Relaxed point defects in Ti3Ni7 (C2/m)

Each is one defect in a periodic cell, named by the atoms that it adds and removes. Nearby atoms may have rearranged, and its site needn't be the most stable one. Unless it was free, the lattice is the bulk crystal's, which may come from another functional.

One interstitial Si atom (Ni56SiTi24), relaxed in r2SCAN with the lattice free:
81
Lattice="-13.1982 0 -0.033 14.3058 -7.2462 -4.9864 -28.6115 0 9.9729" pbc="T T T"
Ni 6.208 -7.237 -4.033
Ni 2.221 -5.438 -3.725
Ti 4.722 -5.438 -3.148
Ni 7.125 -5.438 -2.502
Si 0.854 -5.438 -2.051
Ti -3.733 -5.438 -1.954
Ti 2.889 -7.14 -1.796
Ti 2.889 -3.736 -1.796
Ni -7.536 -7.242 -1.55
Ni -1.262 -5.438 -1.548
Ni -7.536 -3.634 -1.55
Ni -5.103 -3.615 -1.021
Ni 1.492 -1.822 -1.011
Ni -8.886 -5.438 -0.59
Ni -2.55 -3.627 -0.625
Ni -9.096 -1.822 -0.57
Ni -11.201 -5.438 -0.264
Ti 0.062 -7.176 -0.062
Ti 0.062 -3.7 -0.062
Ti -6.52 -5.438 0.022
Ti -6.62 -1.811 -0.037
Ni -4.078 -5.438 0.535
Ni -4.132 -1.825 0.543
Ni -10.685 -0.047 0.519
Ni -10.6 -3.419 0.675
Ni -14.739 -1.888 0.83
Ni -14.703 -5.438 0.935
Ni -8.082 -3.609 0.989
Ni -5.627 -3.618 1.525
Ni -12.247 -1.82 1.477
Ni -5.649 -0.013 1.506
Ni -12.301 -5.438 1.686
Ti -9.577 -5.438 1.817
Ti -16.172 -3.628 1.796
Ti -16.212 -0.035 1.751
Ti -9.543 -1.702 1.947
Ni -13.83 -0.252 2.335
Ni -13.762 -3.611 2.435
Ni -7.161 -5.438 2.492
Ni -7.14 -1.813 2.483
Ti -17.952 -5.438 3.073
Ti -11.334 -3.601 3.132
Ti -17.943 -1.822 3.105
Ni -15.278 -5.438 3.401
Ni -21.881 -3.628 3.405
Ni -15.314 -1.829 3.38
Ni -12.822 -5.438 3.966
Ni -19.413 -3.627 3.966
Ni -12.814 -1.808 3.976
Ni -19.409 -0.015 3.966
Ni -16.814 -7.235 4.365
Ni -23.426 -5.438 4.369
Ni -16.814 -3.641 4.365
Ni -23.402 -1.808 4.416
Ni -16.855 -0.003 4.361
Ti -14.32 -3.597 4.905
Ti -20.925 -1.819 4.95
Ti -20.92 -5.438 4.953
Ni -18.42 -5.438 5.521
Ni -24.991 -3.583 5.505
Ni -18.437 -1.805 5.53
Ni -24.906 -0.211 5.662
Ni -29.044 -1.742 5.816
Ni -29.026 -5.438 5.897
Ni -22.403 -3.64 5.94
Ni -22.387 -0.021 5.975
Ni -19.955 -3.617 6.492
Ni -26.553 -1.81 6.463
Ni -19.933 -0.012 6.511
Ti -30.518 -3.595 6.738
Ti -30.478 -0.003 6.783
Ti -23.849 -1.928 6.933
Ni -28.136 -3.378 7.321
Ni -28.068 -0.019 7.422
Ni -21.445 -1.817 7.47
Ti -32.248 -1.808 8.091
Ti -25.64 -0.029 8.119
Ni -29.62 -1.801 8.367
Ni -36.187 -0.002 8.391
Ni -33.718 -0.003 8.953
Ti -28.626 -0.034 9.891
